Relaxed crystal structures

Co4Pt (I4/m), relaxed in r2SCAN:
{"group": "I4/m", "cell": {"a": 5.739, "c": 3.606}, "sites": [["Co", "8h", 0.192, 0.4047, 0], ["Pt", "2a", 0, 0, 0]]}

Y6Ir5 (Immm), relaxed in r2SCAN:
{"group": "Immm", "cell": {"a": 4.845, "b": 6.708, "c": 14.576}, "sites": [["Y", "4g", 0, 0.2521, 0], ["Y", "8l", 0, 0.248, 0.3341], ["Ir", "2b", 0, 0.5, 0.5], ["Ir", "4i", 0, 0, 0.1658], ["Ir", "4j", 0.5, 0, 0.3319]]}

Ag2Al5 (R-3m), relaxed in r2SCAN:
{"group": "R-3m", "cell": {"a": 2.901, "c": 46.973}, "sites": [["Ag", "6c", 0, 0, 0.4286], ["Al", "3a", 0, 0, 0], ["Al", "6c", 0, 0, 0.1428], ["Al", "6c", 0, 0, 0.2858]]}

Pt4Si (P4/nmm), relaxed in r2SCAN:
{"group": "P4/nmm", "origin": 2, "cell": {"a": 3.949, "c": 9.865}, "sites": [["Pt", "2a", 0.75, 0.25, 0], ["Pt", "2c", 0.25, 0.25, 0.4996], ["Pt", "4f", 0.75, 0.25, 0.2901], ["Si", "2c", 0.25, 0.25, 0.1497]]}

Pt4Si (Pbcm), relaxed in r2SCAN:
{"group": "Pbcm", "cell": {"a": 4.678, "b": 6.775, "c": 9.503}, "sites": [["Pt", "4d", 0.1445, 0.9584, 0.25], ["Pt", "8e", 0.639, 0.1076, 0.1044], ["Pt", "4c", 0.129, 0.25, 0], ["Si", "4d", 0.6708, 0.8074, 0.25]]}

Y6Ir5 (I4/mmm), relaxed in r2SCAN:
{"group": "I4/mmm", "cell": {"a": 3.39, "c": 41.313}, "sites": [["Ir", "2a", 0, 0, 0], ["Ir", "4e", 0, 0, 0.0842], ["Ir", "4e", 0, 0, 0.1697], ["Y", "4e", 0, 0, 0.4581], ["Y", "4e", 0, 0, 0.3742], ["Y", "4e", 0, 0, 0.2914]]}
